Relaxed structures: I4/mcm Mo2B(001) on F-43m BeS(100)

4 cells of Mo2B(001) on 10 of BeS(100), with [100] along [02-1]; the film is strained by −1.7% and −1.7% in the plane and +1.6% along its normal. The learned potential PET-MAD placed the film on the substrate, for up to three pairs of terminations. DFT then relaxed up to 6 Å on each side of the interface, with the rest of the substrate held and the rest of the film rigid, and the same atoms of each slab alone.

The interface (40 B, 80 Be, 80 Mo and 80 S atoms), relaxed in r2SCAN+rVV10:
280
Lattice="-3.4399 10.3196 0 -10.3196 -3.4399 0 0 0 43.2" pbc="T T F"
Be -6.879 0.002 6.508
Be 0 0.002 6.508
Be -10.319 3.442 6.508
Be -3.439 3.442 6.508
Be -6.879 6.881 6.508
S -6.879 -1.857 6.674
S -10.322 -1.58 6.673
S -10.319 1.583 6.674
S -3.44 1.583 6.674
S -6.882 1.859 6.673
S -6.879 5.022 6.674
S -10.322 5.299 6.673
S -3.443 5.299 6.673
S -3.439 8.462 6.674
S -6.882 8.739 6.673
Be -8.601 -1.721 7.925
Be -8.599 1.717 7.926
Be -5.161 1.719 7.925
Be -1.719 1.717 7.926
Be -12.039 5.157 7.926
Be -8.601 5.159 7.925
Be -5.159 5.157 7.926
Be -1.721 5.159 7.925
Be -8.599 8.596 7.926
Be -5.161 8.598 7.925
S -5.166 -0.002 9.15
S -8.605 3.438 9.15
S -1.726 3.438 9.15
S -12.045 6.878 9.15
S -5.166 6.878 9.15
S -8.594 -0.001 9.15
S -1.714 -0.001 9.15
S -12.034 3.439 9.15
S -5.154 3.439 9.15
S -8.594 6.879 9.15
Be -10.319 0 10.359
Be -6.88 0 10.368
Be -3.439 0 10.359
Be 0 0 10.368
Be -10.32 3.44 10.368
Be -6.879 3.44 10.359
Be -3.44 3.44 10.368
Be -10.319 6.88 10.359
Be -6.88 6.88 10.368
Be -3.439 6.88 10.359
S -10.32 -1.72 11.563
S -6.88 -1.72 11.563
S -10.32 1.72 11.563
S -6.88 1.72 11.563
S -3.44 1.72 11.563
S -10.32 5.16 11.563
S -6.88 5.16 11.563
S -3.44 5.16 11.563
S -6.88 8.6 11.563
S -3.44 8.6 11.563
Be -8.6 -1.72 12.779
Be -5.16 -1.72 12.779
Be -8.6 1.72 12.779
Be -5.16 1.72 12.779
Be -1.72 1.72 12.779
Be -12.04 5.16 12.779
Be -8.6 5.16 12.779
Be -5.16 5.16 12.779
Be -1.72 5.16 12.779
Be -5.16 8.6 12.779
S -8.6 0 13.995
S -5.16 0 13.995
S -1.72 0 13.995
S -12.04 3.44 13.995
S -8.6 3.44 13.995
S -5.16 3.44 13.995
S -1.72 3.44 13.995
S -12.04 6.88 13.995
S -8.6 6.88 13.995
S -5.16 6.88 13.995
Be -10.32 0 15.211
Be -6.88 0 15.211
Be -3.44 0 15.211
Be 0 0 15.211
Be -10.32 3.44 15.211
Be -6.88 3.44 15.211
Be -3.44 3.44 15.211
Be -10.32 6.88 15.211
Be -6.88 6.88 15.211
Be -3.44 6.88 15.211
S -10.32 -1.72 16.428
S -6.88 -1.72 16.428
S -10.32 1.72 16.428
S -6.88 1.72 16.428
S -3.44 1.72 16.428
S -10.32 5.16 16.428
S -6.88 5.16 16.428
S -3.44 5.16 16.428
S -6.88 8.6 16.428
S -3.44 8.6 16.428
Be -8.6 -1.72 17.644
Be -5.16 -1.72 17.644
Be -8.6 1.72 17.644
Be -5.16 1.72 17.644
Be -1.72 1.72 17.644
Be -12.04 5.16 17.644
Be -8.6 5.16 17.644
Be -5.16 5.16 17.644
Be -1.72 5.16 17.644
Be -5.16 8.6 17.644
S -8.6 0 18.86
S -5.16 0 18.86
S -1.72 0 18.86
S -12.04 3.44 18.86
S -8.6 3.44 18.86
S -5.16 3.44 18.86
S -1.72 3.44 18.86
S -12.04 6.88 18.86
S -8.6 6.88 18.86
S -5.16 6.88 18.86
Be -10.32 0.001 20.061
Be -6.876 -0.017 20.078
Be -3.44 0.007 20.069
Be -10.319 3.449 20.078
Be -6.88 3.433 20.069
Be -3.443 3.457 20.077
Be -10.324 6.883 20.074
Be -6.88 6.879 20.062
Be -3.436 6.877 20.074
Be -3.441 10.31 20.078
S -10.312 -1.713 21.274
S -6.886 -1.737 21.311
S -10.33 1.713 21.276
S -6.872 1.702 21.277
S -3.447 1.738 21.275
S -10.33 5.18 21.297
S -6.864 5.163 21.273
S -3.433 5.178 21.311
S -6.896 8.596 21.272
S -3.429 8.579 21.298
Be -8.622 -1.741 22.535
Be -5.154 -1.717 22.53
Be -12.019 1.741 22.537
Be -8.604 1.652 22.465
Be -5.159 1.72 22.516
Be -1.717 1.786 22.465
Be -8.58 5.213 22.473
Be -5.165 5.157 22.53
Be -5.18 8.546 22.473
Be -12.039 5.161 22.554
S -1.721 0.008 23.522
S -8.598 3.43 23.521
S -8.55 -0.032 23.738
S -5.263 0.012 23.735
S -5.057 3.427 23.735
S -1.77 3.471 23.739
S -11.929 3.469 23.787
S -12.15 6.852 23.787
S -8.47 6.885 23.768
S -5.289 6.875 23.768
Be -3.456 6.652 24.478
Be -10.304 7.107 24.478
Be -10.319 -0.001 24.631
Be -3.468 0.118 24.593
Be -6.852 3.322 24.593
B -1.715 0.009 25.461
B -8.605 3.431 25.461
B -6.892 -1.703 25.792
B -3.427 5.142 25.792
Mo -8.536 -0.272 26.337
Mo -5.484 -0.083 26.324
Mo -4.835 3.522 26.324
Mo -1.784 3.711 26.337
Mo -12.306 3.274 26.415
Mo -5.035 6.56 26.393
Mo -11.773 7.045 26.415
Mo -8.725 7.199 26.393
Mo -10.639 -2.056 26.589
Mo -3.078 1.447 26.63
Mo -7.241 1.993 26.63
Mo -9.999 2.056 26.59
Mo -9.958 4.84 26.581
Mo -7.21 4.822 26.614
Mo -6.55 8.937 26.614
Mo -3.801 8.919 26.581
B -6.866 -1.722 27.51
B -3.453 5.162 27.51
B -5.16 1.72 27.745
B -12.04 5.159 27.723
B -10.319 0 27.83
B -1.714 -0.007 27.828
B -8.606 3.446 27.828
B -6.88 6.88 27.75
Mo -8.82 -1.43 28.864
Mo -6.581 0.215 28.861
Mo -3.735 0.301 28.892
Mo -11.82 1.429 28.864
Mo -8.909 1.443 28.906
Mo -1.411 1.997 28.906
Mo -6.585 3.138 28.891
Mo -3.738 3.224 28.862
Mo -10.608 3.765 28.904
Mo -8.284 5.453 28.905
Mo -5.389 5.468 28.866
Mo -13.471 6.554 28.904
Mo -10.625 6.638 28.861
Mo -3.134 7.121 28.861
Mo -8.37 8.291 28.866
Mo -5.475 8.306 28.905
B -10.319 0 30.013
B -5.16 1.719 30.043
B -1.723 -0.003 30.084
B -8.597 3.442 30.084
B -12.039 5.159 30.066
B -6.88 6.879 30.065
B -6.878 -1.724 30.159
B -3.442 5.163 30.159
Mo -10.629 -1.996 31.295
Mo -8.323 -0.309 31.296
Mo -5.469 -0.276 31.295
Mo -3.163 1.411 31.296
Mo -10.011 1.995 31.295
Mo -7.156 2.029 31.296
Mo -12.348 3.163 31.295
Mo -4.851 3.715 31.295
Mo -1.996 3.749 31.296
Mo -10.043 4.851 31.296
Mo -7.189 4.883 31.295
Mo -4.883 6.571 31.296
Mo -11.731 7.155 31.295
Mo -8.876 7.189 31.296
Mo -6.571 8.875 31.295
Mo -3.716 8.909 31.296
B -6.879 -1.721 32.422
B -1.72 -0.001 32.422
B -8.599 3.439 32.422
B -3.44 5.159 32.422
B -10.32 0 32.594
B -5.161 1.72 32.594
B -12.04 5.16 32.594
B -6.881 6.88 32.594
Mo -8.839 -1.42 33.714
Mo -6.578 0.24 33.715
Mo -3.68 0.3 33.714
Mo -11.799 1.421 33.715
Mo -8.898 1.478 33.713
Mo -1.419 1.96 33.715
Mo -6.639 3.141 33.715
Mo -3.738 3.198 33.713
Mo -10.559 3.74 33.714
Mo -8.298 5.4 33.715
Mo -5.4 5.46 33.714
Mo -13.519 6.58 33.715
Mo -10.618 6.638 33.713
Mo -3.139 7.12 33.715
Mo -8.359 8.3 33.715
Mo -5.458 8.358 33.713
B -10.318 0 34.795
B -5.158 1.72 34.795
B -12.038 5.159 34.795
B -6.878 6.879 34.795
B -6.881 -1.721 35.025
B -1.721 -0.001 35.025
B -8.601 3.439 35.025
B -3.441 5.159 35.025
Mo -10.625 -1.937 36.072
Mo -8.381 -0.31 36.072
Mo -5.465 -0.218 36.072
Mo -3.221 1.41 36.072
Mo -10.007 1.933 36.07
Mo -7.097 2.029 36.072
Mo -12.345 3.222 36.072
Mo -4.848 3.653 36.07
Mo -1.937 3.749 36.072
Mo -10.101 4.85 36.072
Mo -7.185 4.942 36.072
Mo -4.941 6.57 36.072
Mo -11.727 7.093 36.07
Mo -8.817 7.189 36.072
Mo -6.568 8.813 36.07
Mo -3.657 8.909 36.072
B -6.878 -1.721 36.806
B -1.718 -0.001 36.806
B -8.598 3.439 36.806
B -3.438 5.159 36.806

The strained slab of I4/mcm Mo2B(001) alone (40 B and 80 Mo atoms), relaxed in r2SCAN+rVV10:
120
Lattice="-3.4399 10.3196 0 -10.3196 -3.4399 0 0 0 25.6" pbc="T T F"
B -6.879 -1.727 7.275
B -1.719 -0.007 7.275
B -8.599 3.433 7.275
B -3.439 5.153 7.275
Mo -10.611 -1.947 8.022
Mo -8.379 -0.301 8.022
Mo -5.452 -0.227 8.022
Mo -3.219 1.419 8.022
Mo -10.025 1.932 8.022
Mo -7.099 2.006 8.022
Mo -12.331 3.213 8.022
Mo -4.865 3.652 8.022
Mo -1.939 3.726 8.022
Mo -10.099 4.859 8.022
Mo -7.172 4.933 8.022
Mo -4.94 6.579 8.022
Mo -11.745 7.092 8.022
Mo -8.818 7.166 8.022
Mo -6.585 8.812 8.022
Mo -3.659 8.886 8.022
B -6.879 -1.727 9.107
B -1.719 -0.007 9.107
B -8.599 3.433 9.106
B -3.439 5.153 9.106
B -10.319 -0.007 9.321
B -5.159 1.713 9.321
B -12.039 5.153 9.321
B -6.879 6.873 9.321
Mo -8.842 -1.419 10.384
Mo -6.571 0.236 10.384
Mo -3.682 0.301 10.384
Mo -11.796 1.405 10.384
Mo -8.907 1.47 10.384
Mo -1.411 1.956 10.384
Mo -6.636 3.124 10.384
Mo -3.747 3.19 10.384
Mo -10.562 3.741 10.384
Mo -8.29 5.396 10.384
Mo -5.402 5.461 10.384
Mo -13.516 6.564 10.384
Mo -10.627 6.63 10.384
Mo -3.131 7.116 10.384
Mo -8.356 8.284 10.384
Mo -5.467 8.35 10.384
B -10.319 -0.007 11.526
B -5.159 1.713 11.526
B -12.039 5.153 11.526
B -6.879 6.873 11.526
B -6.879 -1.727 11.674
B -1.719 -0.007 11.674
B -8.599 3.433 11.674
B -3.439 5.153 11.674
Mo -10.628 -2.003 12.799
Mo -8.322 -0.316 12.799
Mo -5.468 -0.283 12.799
Mo -3.162 1.404 12.799
Mo -10.01 1.989 12.799
Mo -7.155 2.022 12.799
Mo -12.348 3.157 12.799
Mo -4.851 3.709 12.799
Mo -1.995 3.742 12.799
Mo -10.042 4.844 12.799
Mo -7.188 4.877 12.799
Mo -4.882 6.564 12.799
Mo -11.73 7.149 12.799
Mo -8.875 7.182 12.799
Mo -6.57 8.869 12.799
Mo -3.715 8.902 12.799
B -6.879 -1.728 13.925
B -1.719 -0.008 13.925
B -8.599 3.432 13.925
B -3.439 5.152 13.925
B -10.32 -0.007 14.098
B -5.16 1.713 14.098
B -12.04 5.153 14.098
B -6.88 6.873 14.098
Mo -8.839 -1.426 15.217
Mo -6.578 0.233 15.219
Mo -3.679 0.294 15.217
Mo -11.798 1.414 15.218
Mo -8.897 1.471 15.216
Mo -1.418 1.953 15.219
Mo -6.638 3.134 15.218
Mo -3.738 3.191 15.216
Mo -10.559 3.734 15.217
Mo -8.297 5.393 15.219
Mo -5.399 5.454 15.217
Mo -13.518 6.574 15.218
Mo -10.617 6.631 15.216
Mo -3.138 7.113 15.219
Mo -8.358 8.294 15.218
Mo -5.457 8.351 15.216
B -10.317 -0.007 16.299
B -5.158 1.713 16.299
B -12.037 5.153 16.299
B -6.878 6.873 16.299
B -6.88 -1.728 16.529
B -1.72 -0.008 16.529
B -8.6 3.432 16.529
B -3.44 5.152 16.529
Mo -10.624 -1.944 17.575
Mo -8.38 -0.316 17.576
Mo -5.464 -0.224 17.575
Mo -3.22 1.404 17.576
Mo -10.007 1.926 17.573
Mo -7.096 2.022 17.576
Mo -12.344 3.216 17.575
Mo -4.847 3.646 17.573
Mo -1.936 3.742 17.576
Mo -10.1 4.844 17.576
Mo -7.184 4.936 17.575
Mo -4.94 6.564 17.576
Mo -11.727 7.086 17.573
Mo -8.816 7.182 17.576
Mo -6.567 8.806 17.573
Mo -3.656 8.902 17.576
B -6.877 -1.727 18.309
B -1.717 -0.007 18.309
B -8.597 3.433 18.309
B -3.437 5.152 18.309
